Relaxed structures from a DFT study of InMe3 adsorbed on fluorinated wurtzite ZnO(10-10), with 11.9 F per nm²

They can include metastable forms and reference structures, such as a clean host or a free molecule. Learned potentials proposed many of the starting structures, and made any amorphous part.

A slab (C3F32H9InO48Zn64), relaxed in r2SCAN+rVV10 with the first 72 atoms held:
157
Lattice="12.9027 0 0 0 10.3924 0 0 0 34" pbc="T T F"
F 0.228 5.084 5
F 6.679 5.086 5.002
F 0.231 10.291 5
F 6.679 10.28 5.001
F 3.348 4.795 5.56
F 9.8 4.792 5.567
F 3.35 9.99 5.565
F 9.803 9.985 5.575
Zn 5.143 0.086 6.165
Zn 11.598 0.092 6.163
Zn 5.142 5.278 6.165
Zn 11.596 5.282 6.166
Zn 1.609 5.006 6.352
Zn 8.059 5.004 6.354
Zn 1.609 10.204 6.354
Zn 8.057 10.197 6.355
O 4.894 1.881 6.752
O 11.345 1.885 6.753
O 4.891 7.072 6.755
O 11.343 7.074 6.755
F 1.657 1.815 6.924
F 8.106 1.809 6.923
F 1.655 7.01 6.924
F 8.105 7.008 6.924
Zn 6.365 2.623 7.646
Zn 12.816 2.628 7.646
O 0.067 4.546 7.565
O 6.515 4.541 7.564
Zn 6.362 7.818 7.645
Zn 12.815 7.821 7.645
O 0.065 9.74 7.562
O 6.511 9.736 7.564
Zn 3.394 2.386 7.68
Zn 9.843 2.387 7.68
Zn 3.392 7.582 7.68
Zn 9.842 7.583 7.68
F 2.96 4.326 7.984
F 9.396 4.321 7.989
F 2.952 9.521 7.987
F 9.393 9.515 7.994
Zn 0.012 5.168 9.414
Zn 6.463 5.165 9.413
Zn 0.011 10.362 9.412
Zn 6.462 10.361 9.413
O 0.015 1.943 9.505
O 6.466 1.941 9.506
O 0.015 7.141 9.506
O 6.466 7.138 9.506
O 3.229 1.921 9.574
O 9.68 1.92 9.573
O 3.228 7.118 9.574
O 9.68 7.115 9.574
Zn 3.212 5.186 9.766
Zn 9.664 5.185 9.766
Zn 3.213 10.382 9.767
Zn 9.664 10.382 9.767
Zn 1.595 2.583 10.441
Zn 4.875 2.57 10.447
Zn 8.046 2.583 10.441
Zn 11.327 2.569 10.447
Zn 1.595 7.781 10.441
Zn 4.876 7.765 10.447
Zn 8.047 7.78 10.441
Zn 11.326 7.766 10.447
O 1.552 4.545 10.519
O 4.884 4.542 10.481
O 8.002 4.544 10.52
O 11.336 4.541 10.481
O 1.551 9.742 10.519
O 4.884 9.737 10.481
O 8.002 9.741 10.52
O 11.336 9.738 10.481
O 1.619 1.957 12.291
O 4.92 1.951 12.306
O 8.044 1.986 12.325
Zn 4.87 5.195 12.329
O 1.581 7.12 12.291
O 8.006 7.146 12.313
O 11.328 7.112 12.344
O 4.874 7.163 12.325
Zn 11.349 10.383 12.346
Zn 8.006 0.021 12.372
O 11.348 1.969 12.364
Zn 11.337 5.136 12.358
Zn 1.531 5.16 12.388
Zn 8.025 5.178 12.384
Zn 1.552 10.391 12.387
Zn 4.879 10.376 12.352
Zn 9.669 7.831 13.024
Zn 3.254 2.593 13.075
Zn 3.206 7.811 13.075
Zn 9.686 2.553 13.176
O 3.214 4.542 13.206
O 3.216 9.752 13.239
O 9.674 9.761 13.201
O 9.685 4.521 13.305
O 6.432 4.568 13.306
O 12.889 9.726 13.31
O 6.452 9.77 13.339
Zn 0.066 2.488 13.434
Zn 6.463 2.595 13.378
O 12.871 4.472 13.377
Zn 0.036 7.779 13.356
Zn 6.444 7.802 13.372
F 3.576 1.839 14.87
F 3.212 7.005 14.883
F 9.33 7.128 14.875
F 9.458 1.683 14.971
O 0.519 1.679 15.099
Zn 3.382 5.009 15.086
Zn 9.78 5.124 15.124
Zn 6.218 5.267 15.135
O 0.286 7.106 15.138
Zn 9.858 10.121 15.126
Zn 3.328 10.249 15.132
Zn 6.327 0.095 15.187
O 6.537 2.009 15.223
Zn 12.823 5.203 15.176
O 6.365 7.189 15.221
Zn 12.777 10.31 15.26
F 8.009 4.654 15.825
F 1.653 4.497 15.867
F 8.084 9.648 15.902
O 11.318 9.344 15.957
F 1.686 9.558 15.975
O 4.824 4.486 16.1
O 4.847 9.769 16.089
O 11.233 5.433 16.264
Zn 11.549 7.495 16.424
Zn 7.878 7.674 16.362
Zn 1.379 2.536 16.536
Zn 4.941 2.627 16.531
Zn 7.926 2.622 16.453
Zn 1.603 7.581 16.494
Zn 5.01 7.945 16.601
F 9.588 3.117 17.234
F 3.1 2.303 17.31
F 9.483 7.322 17.427
F 3.292 7.427 17.37
F 12.765 3.248 17.495
F 6.476 2.46 17.763
F 0.111 7.451 17.768
F 6.57 7.769 17.811
Zn 11.126 4.315 17.875
H 7.317 5.13 18.144
C 7.594 5.147 19.197
In 9.285 6.401 19.448
H 7.819 4.133 19.52
H 11.444 7.926 19.749
C 11.181 4.518 19.844
H 6.755 5.549 19.762
H 11.794 3.617 19.974
H 11.773 5.346 20.231
C 10.519 7.886 20.325
H 10.015 8.85 20.271
H 10.31 4.342 20.483
H 10.744 7.649 21.364

A slab (C3F32H9InO48Zn64), relaxed in r2SCAN+rVV10 with the first 72 atoms held:
157
Lattice="12.9027 0 0 0 10.3924 0 0 0 34" pbc="T T F"
F 0.228 5.084 5
F 6.679 5.086 5.002
F 0.231 10.291 5
F 6.679 10.28 5.001
F 3.348 4.795 5.56
F 9.8 4.792 5.567
F 3.35 9.99 5.565
F 9.803 9.985 5.575
Zn 5.143 0.086 6.165
Zn 11.598 0.092 6.163
Zn 5.142 5.278 6.165
Zn 11.596 5.282 6.166
Zn 1.609 5.006 6.352
Zn 8.059 5.004 6.354
Zn 1.609 10.204 6.354
Zn 8.057 10.197 6.355
O 4.894 1.881 6.752
O 11.345 1.885 6.753
O 4.891 7.072 6.755
O 11.343 7.074 6.755
F 1.657 1.815 6.924
F 8.106 1.809 6.923
F 1.655 7.01 6.924
F 8.105 7.008 6.924
Zn 6.365 2.623 7.646
Zn 12.816 2.628 7.646
O 0.067 4.546 7.565
O 6.515 4.541 7.564
Zn 6.362 7.818 7.645
Zn 12.815 7.821 7.645
O 0.065 9.74 7.562
O 6.511 9.736 7.564
Zn 3.394 2.386 7.68
Zn 9.843 2.387 7.68
Zn 3.392 7.582 7.68
Zn 9.842 7.583 7.68
F 2.96 4.326 7.984
F 9.396 4.321 7.989
F 2.952 9.521 7.987
F 9.393 9.515 7.994
Zn 0.012 5.168 9.414
Zn 6.463 5.165 9.413
Zn 0.011 10.362 9.412
Zn 6.462 10.361 9.413
O 0.015 1.943 9.505
O 6.466 1.941 9.506
O 0.015 7.141 9.506
O 6.466 7.138 9.506
O 3.229 1.921 9.574
O 9.68 1.92 9.573
O 3.228 7.118 9.574
O 9.68 7.115 9.574
Zn 3.212 5.186 9.766
Zn 9.664 5.185 9.766
Zn 3.213 10.382 9.767
Zn 9.664 10.382 9.767
Zn 1.595 2.583 10.441
Zn 4.875 2.57 10.447
Zn 8.046 2.583 10.441
Zn 11.327 2.569 10.447
Zn 1.595 7.781 10.441
Zn 4.876 7.765 10.447
Zn 8.047 7.78 10.441
Zn 11.326 7.766 10.447
O 1.552 4.545 10.519
O 4.884 4.542 10.481
O 8.002 4.544 10.52
O 11.336 4.541 10.481
O 1.551 9.742 10.519
O 4.884 9.737 10.481
O 8.002 9.741 10.52
O 11.336 9.738 10.481
O 1.622 1.956 12.287
O 4.928 1.953 12.309
O 8.034 1.983 12.326
Zn 4.885 5.194 12.335
O 1.581 7.133 12.3
O 8.003 7.146 12.311
O 11.329 7.117 12.339
O 4.892 7.164 12.336
Zn 11.343 10.383 12.347
Zn 1.554 -0.001 12.384
Zn 8 0.019 12.374
O 11.347 1.969 12.362
Zn 11.328 5.141 12.353
Zn 1.541 5.173 12.377
Zn 8.016 5.178 12.383
Zn 4.891 10.376 12.352
Zn 9.665 7.839 13.016
Zn 3.258 2.591 13.062
Zn 3.221 7.818 13.059
Zn 9.679 2.544 13.171
O 3.215 4.541 13.199
O 3.22 9.756 13.234
O 9.67 9.769 13.209
O 9.678 4.51 13.278
O 12.88 4.481 13.348
O 6.436 4.571 13.334
O 12.891 9.734 13.307
O 6.452 9.763 13.348
Zn 0.066 2.498 13.417
Zn 6.465 2.595 13.402
Zn 0.025 7.79 13.352
Zn 6.465 7.794 13.413
F 9.381 7.108 14.843
F 3.568 1.855 14.867
F 3.168 6.99 14.872
F 9.444 1.701 14.982
O 0.515 1.71 15.092
Zn 3.371 4.976 15.079
Zn 9.767 5.11 15.098
Zn 12.807 5.2 15.141
Zn 9.835 10.127 15.142
Zn 3.336 10.271 15.12
Zn 6.331 0.079 15.203
O 6.532 1.997 15.246
Zn 6.249 5.279 15.175
O 0.219 7.123 15.155
Zn 12.759 10.349 15.246
O 6.432 7.196 15.27
F 1.629 4.516 15.896
F 8.031 4.602 15.86
F 8.073 9.651 15.925
O 11.323 9.374 15.951
F 1.681 9.588 15.96
O 4.82 4.501 16.097
O 4.834 9.751 16.083
O 11.236 5.367 16.218
Zn 11.393 7.476 16.353
Zn 1.626 7.603 16.358
Zn 1.373 2.535 16.548
Zn 4.956 2.645 16.541
Zn 7.937 2.6 16.486
Zn 7.916 7.66 16.507
Zn 5.016 7.939 16.619
F 3.106 2.316 17.307
F 9.612 3.009 17.325
F 9.597 7.44 17.36
F 3.238 7.459 17.358
F 12.765 3.097 17.604
F 6.479 2.505 17.783
F 0.107 7.571 17.776
Zn 11.113 4.189 17.858
F 6.509 7.733 17.852
H 10.928 9.526 18.713
H 10.804 6.274 19.064
H 12.469 5.474 19.321
C 11.379 5.407 19.405
C 10.92 9.152 19.738
H 2.096 6.764 19.898
In 12.527 7.768 19.911
H 9.973 8.648 19.921
H 11.074 5.078 20.396
H 11.041 9.979 20.434
C 1.48 7.116 20.726
H 1.995 7.93 21.233
H 1.316 6.301 21.429

A slab (C3F32H9InO48Zn64), relaxed in r2SCAN+rVV10 with the first 72 atoms held:
157
Lattice="12.9027 0 0 0 10.3924 0 0 0 34" pbc="T T F"
F 0.228 5.084 5
F 6.679 5.086 5.002
F 0.231 10.291 5
F 6.679 10.28 5.001
F 3.348 4.795 5.56
F 9.8 4.792 5.567
F 3.35 9.99 5.565
F 9.803 9.985 5.575
Zn 5.143 0.086 6.165
Zn 11.598 0.092 6.163
Zn 5.142 5.278 6.165
Zn 11.596 5.282 6.166
Zn 1.609 5.006 6.352
Zn 8.059 5.004 6.354
Zn 1.609 10.204 6.354
Zn 8.057 10.197 6.355
O 4.894 1.881 6.752
O 11.345 1.885 6.753
O 4.891 7.072 6.755
O 11.343 7.074 6.755
F 1.657 1.815 6.924
F 8.106 1.809 6.923
F 1.655 7.01 6.924
F 8.105 7.008 6.924
Zn 6.365 2.623 7.646
Zn 12.816 2.628 7.646
O 0.067 4.546 7.565
O 6.515 4.541 7.564
Zn 6.362 7.818 7.645
Zn 12.815 7.821 7.645
O 0.065 9.74 7.562
O 6.511 9.736 7.564
Zn 3.394 2.386 7.68
Zn 9.843 2.387 7.68
Zn 3.392 7.582 7.68
Zn 9.842 7.583 7.68
F 2.96 4.326 7.984
F 9.396 4.321 7.989
F 2.952 9.521 7.987
F 9.393 9.515 7.994
Zn 0.012 5.168 9.414
Zn 6.463 5.165 9.413
Zn 0.011 10.362 9.412
Zn 6.462 10.361 9.413
O 0.015 1.943 9.505
O 6.466 1.941 9.506
O 0.015 7.141 9.506
O 6.466 7.138 9.506
O 3.229 1.921 9.574
O 9.68 1.92 9.573
O 3.228 7.118 9.574
O 9.68 7.115 9.574
Zn 3.212 5.186 9.766
Zn 9.664 5.185 9.766
Zn 3.213 10.382 9.767
Zn 9.664 10.382 9.767
Zn 1.595 2.583 10.441
Zn 4.875 2.57 10.447
Zn 8.046 2.583 10.441
Zn 11.327 2.569 10.447
Zn 1.595 7.781 10.441
Zn 4.876 7.765 10.447
Zn 8.047 7.78 10.441
Zn 11.326 7.766 10.447
O 1.552 4.545 10.519
O 4.884 4.542 10.481
O 8.002 4.544 10.52
O 11.336 4.541 10.481
O 1.551 9.742 10.519
O 4.884 9.737 10.481
O 8.002 9.741 10.52
O 11.336 9.738 10.481
O 4.902 1.943 12.303
O 1.607 1.961 12.295
O 8.034 1.978 12.323
Zn 4.891 5.19 12.336
O 1.573 7.132 12.298
O 8.014 7.144 12.31
O 11.332 7.127 12.339
O 4.891 7.159 12.332
Zn 11.344 10.384 12.348
Zn 1.549 0.002 12.383
Zn 8.001 0.012 12.373
O 11.341 1.971 12.364
Zn 1.546 5.171 12.382
Zn 8.036 5.179 12.385
Zn 11.337 5.152 12.351
Zn 4.879 10.366 12.353
Zn 9.671 7.833 13.031
Zn 3.244 2.594 13.077
Zn 3.215 7.808 13.059
Zn 9.677 2.557 13.162
O 3.226 4.542 13.2
O 3.211 9.747 13.231
O 9.669 9.767 13.215
O 9.694 4.519 13.298
O 6.452 4.565 13.326
O 6.449 9.738 13.327
O 12.888 9.751 13.322
Zn 0.056 2.51 13.428
Zn 6.447 2.592 13.36
O 12.879 4.494 13.355
Zn 0.028 7.801 13.366
Zn 6.466 7.769 13.406
F 9.38 7.072 14.845
F 3.483 1.817 14.878
F 3.182 7.003 14.865
F 9.401 1.718 14.979
O 0.438 1.755 15.134
Zn 3.408 5.025 15.079
Zn 9.802 5.108 15.127
Zn 12.835 5.243 15.141
Zn 9.834 10.13 15.138
Zn 3.314 10.213 15.129
Zn 6.298 0.022 15.176
O 6.441 1.948 15.184
Zn 6.292 5.253 15.176
O 0.197 7.154 15.166
O 6.454 7.17 15.266
Zn 12.762 10.359 15.262
F 1.663 4.522 15.843
F 8.072 4.508 15.868
F 8.066 9.661 15.929
O 11.309 9.43 15.999
F 1.656 9.575 15.981
O 4.85 4.473 16.076
O 4.821 9.708 16.083
O 11.27 5.302 16.264
Zn 7.847 2.505 16.378
Zn 1.417 2.555 16.517
Zn 4.912 2.61 16.512
Zn 1.546 7.59 16.505
Zn 11.458 7.551 16.504
Zn 7.934 7.657 16.5
Zn 5.01 7.893 16.617
F 3.116 2.304 17.329
F 3.251 7.404 17.342
F 9.613 7.416 17.355
F 9.422 2.718 17.457
F 0.05 3.282 17.68
F 6.441 2.397 17.752
F 0.069 7.384 17.785
F 6.524 7.723 17.84
Zn 11.367 4.415 17.933
H 11.247 0.377 18.246
C 11.402 0.865 19.211
H 12.323 1.444 19.18
In 9.778 2.195 19.538
C 10.909 4.687 19.814
H 7.607 3.701 19.873
H 11.458 0.108 19.992
H 9.892 5.002 20.042
H 11.545 5.57 19.963
H 7.271 2.084 20.504
C 8.007 2.886 20.474
H 11.267 3.982 20.574
H 8.222 3.232 21.483

A slab (C3F32H9InO48Zn64), relaxed in r2SCAN+rVV10 with the first 72 atoms held:
157
Lattice="12.9027 0 0 0 10.3924 0 0 0 34" pbc="T T F"
F 0.228 5.084 5
F 6.679 5.086 5.002
F 0.231 10.291 5
F 6.679 10.28 5.001
F 3.348 4.795 5.56
F 9.8 4.792 5.567
F 3.35 9.99 5.565
F 9.803 9.985 5.575
Zn 5.143 0.086 6.165
Zn 11.598 0.092 6.163
Zn 5.142 5.278 6.165
Zn 11.596 5.282 6.166
Zn 1.609 5.006 6.352
Zn 8.059 5.004 6.354
Zn 1.609 10.204 6.354
Zn 8.057 10.197 6.355
O 4.894 1.881 6.752
O 11.345 1.885 6.753
O 4.891 7.072 6.755
O 11.343 7.074 6.755
F 1.657 1.815 6.924
F 8.106 1.809 6.923
F 1.655 7.01 6.924
F 8.105 7.008 6.924
Zn 6.365 2.623 7.646
Zn 12.816 2.628 7.646
O 0.067 4.546 7.565
O 6.515 4.541 7.564
Zn 6.362 7.818 7.645
Zn 12.815 7.821 7.645
O 0.065 9.74 7.562
O 6.511 9.736 7.564
Zn 3.394 2.386 7.68
Zn 9.843 2.387 7.68
Zn 3.392 7.582 7.68
Zn 9.842 7.583 7.68
F 2.96 4.326 7.984
F 9.396 4.321 7.989
F 2.952 9.521 7.987
F 9.393 9.515 7.994
Zn 0.012 5.168 9.414
Zn 6.463 5.165 9.413
Zn 0.011 10.362 9.412
Zn 6.462 10.361 9.413
O 0.015 1.943 9.505
O 6.466 1.941 9.506
O 0.015 7.141 9.506
O 6.466 7.138 9.506
O 3.229 1.921 9.574
O 9.68 1.92 9.573
O 3.228 7.118 9.574
O 9.68 7.115 9.574
Zn 3.212 5.186 9.766
Zn 9.664 5.185 9.766
Zn 3.213 10.382 9.767
Zn 9.664 10.382 9.767
Zn 1.595 2.583 10.441
Zn 4.875 2.57 10.447
Zn 8.046 2.583 10.441
Zn 11.327 2.569 10.447
Zn 1.595 7.781 10.441
Zn 4.876 7.765 10.447
Zn 8.047 7.78 10.441
Zn 11.326 7.766 10.447
O 1.552 4.545 10.519
O 4.884 4.542 10.481
O 8.002 4.544 10.52
O 11.336 4.541 10.481
O 1.551 9.742 10.519
O 4.884 9.737 10.481
O 8.002 9.741 10.52
O 11.336 9.738 10.481
O 4.885 1.941 12.325
O 8.009 1.941 12.315
O 11.359 1.936 12.325
O 1.556 1.975 12.315
Zn 4.891 5.2 12.338
Zn 11.364 5.195 12.339
O 1.55 7.162 12.31
O 8 7.162 12.321
O 11.341 7.167 12.348
Zn 4.921 10.358 12.348
Zn 1.552 0.013 12.358
Zn 1.568 5.199 12.378
Zn 8.021 5.2 12.374
O 4.899 7.169 12.354
Zn 8.027 10.363 12.389
Zn 11.327 10.352 12.361
Zn 3.224 2.622 13.035
Zn 9.682 2.61 13.015
Zn 3.216 7.807 13.042
Zn 9.662 7.757 13.119
O 9.698 4.541 13.165
O 3.235 4.557 13.223
O 3.223 9.75 13.182
O 0.007 4.569 13.346
O 6.442 4.569 13.316
O 0.007 9.748 13.325
O 6.466 9.705 13.345
O 9.674 9.708 13.265
Zn 0.007 2.6 13.404
Zn 6.458 2.603 13.369
Zn 0.015 7.777 13.426
Zn 6.484 7.729 13.489
F 9.645 1.808 14.819
F 2.962 6.962 14.835
F 3.04 1.826 14.854
F 9.436 6.877 14.872
Zn 9.824 4.946 15.084
Zn 3.409 5.023 15.117
Zn 3.352 10.229 15.052
Zn 12.829 0.075 15.156
O 6.409 1.938 15.192
Zn 6.38 5.216 15.195
Zn 12.783 5.248 15.209
Zn 9.843 10.15 15.161
Zn 6.332 10.376 15.18
O 0.09 1.99 15.255
O 0.07 7.165 15.28
O 6.493 7.137 15.356
F 8.093 4.151 15.615
F 1.665 4.471 15.911
F 1.657 9.635 15.874
F 8.128 10.332 16.049
O 4.881 4.475 16.086
O 11.307 4.479 16.07
O 4.801 9.795 16.078
O 11.377 9.764 16.088
Zn 8.071 2.161 16.282
Zn 5.023 2.604 16.442
Zn 1.57 2.478 16.491
Zn 1.633 7.636 16.462
Zn 11.53 2.662 16.603
Zn 5.143 7.998 16.619
Zn 11.625 7.96 16.657
Zn 7.972 7.104 16.974
F 3.3 2.251 17.3
F 9.726 2.256 17.293
F 3.377 7.42 17.262
F 9.834 7.663 17.289
F 6.636 2.415 17.763
F 0.155 2.527 17.818
H 6.738 5.08 17.784
F 0.268 7.751 17.83
F 6.637 8.279 17.816
H 8.541 4.777 18.042
C 7.7 5.462 18.134
H 4.459 4.606 18.794
H 7.645 5.986 19.092
H 9.186 2.417 19.626
In 6.789 3.582 19.643
C 4.734 4.137 19.74
H 4.114 3.254 19.892
C 8.583 2.784 20.456
H 4.561 4.841 20.553
H 9.129 3.564 20.984
H 8.366 1.967 21.142

A slab (C3F32H9InO48Zn64), relaxed in r2SCAN+rVV10 with the first 72 atoms held:
157
Lattice="12.9027 0 0 0 10.3924 0 0 0 34" pbc="T T F"
F 0.228 5.084 5
F 6.679 5.086 5.002
F 0.231 10.291 5
F 6.679 10.28 5.001
F 3.348 4.795 5.56
F 9.8 4.792 5.567
F 3.35 9.99 5.565
F 9.803 9.985 5.575
Zn 5.143 0.086 6.165
Zn 11.598 0.092 6.163
Zn 5.142 5.278 6.165
Zn 11.596 5.282 6.166
Zn 1.609 5.006 6.352
Zn 8.059 5.004 6.354
Zn 1.609 10.204 6.354
Zn 8.057 10.197 6.355
O 4.894 1.881 6.752
O 11.345 1.885 6.753
O 4.891 7.072 6.755
O 11.343 7.074 6.755
F 1.657 1.815 6.924
F 8.106 1.809 6.923
F 1.655 7.01 6.924
F 8.105 7.008 6.924
Zn 6.365 2.623 7.646
Zn 12.816 2.628 7.646
O 0.067 4.546 7.565
O 6.515 4.541 7.564
Zn 6.362 7.818 7.645
Zn 12.815 7.821 7.645
O 0.065 9.74 7.562
O 6.511 9.736 7.564
Zn 3.394 2.386 7.68
Zn 9.843 2.387 7.68
Zn 3.392 7.582 7.68
Zn 9.842 7.583 7.68
F 2.96 4.326 7.984
F 9.396 4.321 7.989
F 2.952 9.521 7.987
F 9.393 9.515 7.994
Zn 0.012 5.168 9.414
Zn 6.463 5.165 9.413
Zn 0.011 10.362 9.412
Zn 6.462 10.361 9.413
O 0.015 1.943 9.505
O 6.466 1.941 9.506
O 0.015 7.141 9.506
O 6.466 7.138 9.506
O 3.229 1.921 9.574
O 9.68 1.92 9.573
O 3.228 7.118 9.574
O 9.68 7.115 9.574
Zn 3.212 5.186 9.766
Zn 9.664 5.185 9.766
Zn 3.213 10.382 9.767
Zn 9.664 10.382 9.767
Zn 1.595 2.583 10.441
Zn 4.875 2.57 10.447
Zn 8.046 2.583 10.441
Zn 11.327 2.569 10.447
Zn 1.595 7.781 10.441
Zn 4.876 7.765 10.447
Zn 8.047 7.78 10.441
Zn 11.326 7.766 10.447
O 1.552 4.545 10.519
O 4.884 4.542 10.481
O 8.002 4.544 10.52
O 11.336 4.541 10.481
O 1.551 9.742 10.519
O 4.884 9.737 10.481
O 8.002 9.741 10.52
O 11.336 9.738 10.481
Zn 4.886 0.001 12.338
O 8.024 1.932 12.31
O 11.355 1.938 12.324
O 1.59 1.981 12.327
O 4.866 1.974 12.346
Zn 11.328 5.174 12.34
O 1.567 7.138 12.306
O 11.357 7.14 12.309
O 4.917 7.151 12.332
O 8.041 7.153 12.305
Zn 11.377 10.362 12.339
Zn 1.573 0.017 12.367
Zn 1.572 5.172 12.405
Zn 4.853 5.179 12.365
Zn 7.976 5.194 12.379
Zn 7.999 10.357 12.384
Zn 9.686 2.599 13.044
Zn 3.232 7.771 13.037
Zn 3.219 2.723 13.087
Zn 9.693 7.782 13.067
O 9.65 4.538 13.188
O 3.233 9.726 13.212
O 9.693 9.732 13.168
O 6.413 4.536 13.337
O 12.881 4.514 13.3
O 0.031 9.713 13.328
O 6.415 9.707 13.346
Zn 0.014 2.551 13.421
Zn 6.482 2.579 13.365
O 3.231 4.647 13.376
Zn 0.015 7.735 13.397
Zn 6.492 7.721 13.432
F 3.093 1.812 14.834
F 9.671 1.811 14.865
F 9.867 6.984 14.864
F 3.1 7.197 14.899
Zn 9.907 10.215 15.034
Zn 9.763 5.001 15.081
Zn 3.304 10.162 15.062
O 6.56 1.915 15.195
O 12.891 1.856 15.243
Zn 12.692 5.147 15.165
Zn 6.254 5.19 15.207
O 6.762 7.008 15.188
O 12.869 7.066 15.22
Zn 6.376 10.346 15.181
Zn 12.819 10.322 15.202
Zn 3.267 5.189 15.371
F 1.526 4.244 15.733
F 8.157 9.678 15.716
F 8.055 4.357 15.844
F 1.668 9.477 15.936
O 11.219 4.391 16.041
O 4.809 4.283 16.117
O 11.306 9.671 16.086
O 4.757 0.066 16.213
Zn 4.818 2.211 16.271
Zn 1.373 2.388 16.529
Zn 7.875 2.443 16.495
Zn 1.419 7.445 16.504
Zn 11.373 7.818 16.539
Zn 11.347 2.568 16.559
Zn 7.836 7.762 16.552
F 2.712 6.181 17.099
F 3.08 2.164 17.307
F 9.535 2.202 17.345
F 9.566 7.513 17.311
H 7.556 5.647 17.634
F 6.564 8.851 17.572
Zn 4.661 9.302 17.743
F 12.829 2.414 17.819
F 6.274 2.662 17.77
F 12.891 7.694 17.782
In 5.109 4.603 18.298
C 6.873 5.819 18.469
H 6.603 6.87 18.564
H 2.407 8.855 18.843
H 2.539 4.265 19.006
C 3.45 8.625 19.07
H 3.548 7.544 19.176
H 7.405 5.523 19.375
C 3.466 4.036 19.528
H 3.511 2.97 19.739
H 3.687 9.092 20.028
H 3.51 4.604 20.457

The free adsorbate (C3H9In), relaxed in r2SCAN+rVV10:
13
C3H9In
In 0 0.002 -0.001
C -1.982 -0.542 -0.694
H -2.717 -0.301 0.077
H -2.057 -1.604 -0.922
H -2.243 0.031 -1.585
C 0.529 2.09 0.251
H -0.323 2.75 0.091
H 1.314 2.357 -0.459
H 0.925 2.261 1.253
C 1.453 -1.547 0.442
H 1.055 -2.226 1.198
H 1.65 -2.137 -0.454
H 2.394 -1.133 0.803
